Relaxed structures from a DFT study of the aqueous cleavage of the Si-O bond of Si(OSiH3)F2-OSiH3 (a cluster model of SiO2) by water (helped by acetic acid); 3 further explicit waters

They can include metastable forms and fragments. Learned potentials proposed many of the starting structures.

The reactants' complex (2 C, 2 F, 18 H, 8 O and 3 Si atoms, singlet), relaxed in B3LYP-D4 in a continuum of water:
33
pbc="F F F"
F 0.771 1.382 3.33
Si -0.113 0.937 2.072
F -1.561 1.539 2.373
O 0.474 1.599 0.75
Si 1.287 2.806 -0.048
O -0.201 -0.643 2.005
Si 0.017 -2.236 2.395
O -3.071 -0.867 0.35
C 3.133 -0.835 -0.154
C 1.838 -0.834 -0.912
O 1.028 -1.816 -0.582
O 1.556 0.026 -1.749
O -2.657 1.578 -0.812
O -1.357 -1.832 -1.579
O -0.909 0.643 -2.721
H 0.683 2.967 -1.384
H 2.716 2.444 -0.144
H 1.136 4.057 0.732
H 1.458 -2.559 2.364
H -0.512 -2.443 3.764
H -0.74 -3.064 1.436
H -2.985 0.058 0.008
H -3.997 -1.106 0.198
H 2.935 -0.438 0.856
H 3.517 -1.858 -0.038
H 3.872 -0.194 -0.649
H 0.104 -1.771 -1.023
H -1.982 1.345 -1.493
H -2.254 2.28 -0.28
H -1.37 -1.049 -2.172
H -1.987 -1.59 -0.856
H 0.017 0.463 -2.425
H -0.845 1.013 -3.613

The products' complex (2 C, 2 F, 18 H, 8 O and 3 Si atoms, singlet), relaxed in B3LYP-D4 in a continuum of water:
33
pbc="F F F"
F -3.822 1.395 0.968
Si -2.615 0.351 0.827
F -2.633 -0.471 2.197
O -1.248 1.151 0.697
Si -0.071 2.306 0.72
O 0.794 -1.756 2.012
Si 0.361 -1.208 3.518
O -0.097 0.872 -3.09
C 3.317 0.528 -1.396
C 2.301 -0.282 -0.652
O 2.698 -0.71 0.526
O 1.167 -0.503 -1.088
O -2.89 -0.704 -0.344
O -2.643 0.021 -2.795
O -0.59 -2.414 -0.126
H 0.152 2.777 -0.664
H -0.517 3.429 1.576
H 1.164 1.708 1.266
H -0.73 -2.04 4.077
H 1.575 -1.323 4.358
H -0.066 0.211 3.477
H -0.039 1.81 -2.85
H -1.705 0.327 -2.938
H 4.334 0.165 -1.195
H 3.248 1.566 -1.029
H 3.1 0.521 -2.471
H -1.479 -2.025 -0.242
H -2.801 -0.435 -1.327
H -2.778 -0.708 -3.42
H 0.427 0.404 -2.398
H 1.952 -1.139 1.056
H 0.121 -2.046 1.329
H 0.011 -1.778 -0.576

An intermediate (2 C, 2 F, 18 H, 8 O and 3 Si atoms, singlet), relaxed in B3LYP-D4 in a continuum of water:
33
pbc="F F F"
F 1.687 0.299 -0.168
Si 0.753 1.601 0.656
F -0.132 2.796 1.445
O 2.186 2.236 1.183
Si 3.779 1.838 1.044
O 0.129 2.05 -0.83
Si 0.54 1.653 -2.386
O -0.082 0.425 1.509
C -0.038 -4.105 -0.775
C 0.305 -2.734 -0.287
O 1.324 -2.174 -0.909
O -0.304 -2.154 0.615
O -2.699 2.212 -0.527
O -3.046 -1.816 0.799
O -2.641 0.616 1.5
H 4.539 2.86 1.803
H 4.224 1.863 -0.37
H 4.057 0.503 1.627
H 1.979 1.897 -2.635
H 0.205 0.243 -2.691
H -0.266 2.539 -3.261
H 0.016 -0.506 1.201
H -1.73 2.318 -0.66
H 0.861 -4.74 -0.755
H -0.832 -4.545 -0.161
H -0.368 -4.037 -1.824
H 1.468 -1.239 -0.591
H -2.788 1.243 0.704
H -3.03 3.101 -0.323
H -2.112 -2.124 0.756
H -3.469 -2.36 1.483
H -2.896 -0.341 1.22
H -1.62 0.585 1.609

An intermediate (2 C, 2 F, 18 H, 8 O and 3 Si atoms, singlet), relaxed in B3LYP-D4 in a continuum of water:
33
pbc="F F F"
F 2.997 -0.859 -1.662
Si 1.331 -0.542 -1.537
F 1.126 -0.993 -3.09
O 1.565 1.02 -1.091
Si 2.82 1.958 -0.573
O 1.106 -1.728 -0.398
Si 2.087 -2.963 0.131
O -0.478 -0.174 -1.528
C -0.831 3.791 1.216
C -0.872 2.32 0.929
O -0.342 1.572 1.869
O -1.368 1.85 -0.099
O -2.162 -2.132 -1.51
O -3.26 -1.65 0.962
O -0.653 -0.965 1.642
H 3.789 2.193 -1.67
H 3.51 1.32 0.573
H 2.238 3.251 -0.145
H 1.253 -3.783 1.038
H 2.543 -3.787 -1.012
H 3.251 -2.431 0.875
H -0.815 0.531 -0.901
H -1.142 -0.945 -1.547
H 0.189 4.084 1.507
H -1.492 4.006 2.071
H -1.159 4.365 0.342
H -0.473 0.565 1.703
H -2.654 -2.015 -0.662
H -2.83 -2.063 -2.21
H -3.662 -2.38 1.46
H -3.905 -0.926 1.005
H -1.584 -1.2 1.427
H -0.12 -1.287 0.884

An intermediate (2 C, 2 F, 18 H, 8 O and 3 Si atoms, singlet), relaxed in B3LYP-D4 in a continuum of water:
33
pbc="F F F"
F -1.209 -2.278 -2.342
Si -0.456 -0.865 -2.051
F -0.793 -0.313 -3.597
O 1.178 -0.756 -2.222
Si 2.266 -0.19 -3.329
O -0.051 -1.6 -0.336
Si 1.461 -1.551 0.42
O -2.295 -0.818 2.781
C 0.548 1.65 3.057
C -0.023 1.748 1.676
O -0.929 1.008 1.276
O 0.539 2.656 0.915
O -1.322 0.343 -1.343
O -1.912 -2.708 0.928
O -0.337 2.875 -1.528
H 2.002 1.235 -3.636
H 3.606 -0.33 -2.715
H 2.2 -0.991 -4.574
H 2.412 -2.456 -0.255
H 1.962 -0.165 0.456
H 1.194 -2.032 1.794
H -1.825 -1.023 3.603
H -1.754 -0.121 2.338
H 0.849 2.638 3.431
H -0.17 1.174 3.736
H 1.451 1.019 3
H -1.229 0.48 -0.371
H -2.711 -2.792 0.385
H -2.137 -2.058 1.653
H 0.146 2.706 -0.025
H -0.842 -2.066 0.175
H -0.806 2.019 -1.666
H -1.012 3.564 -1.63
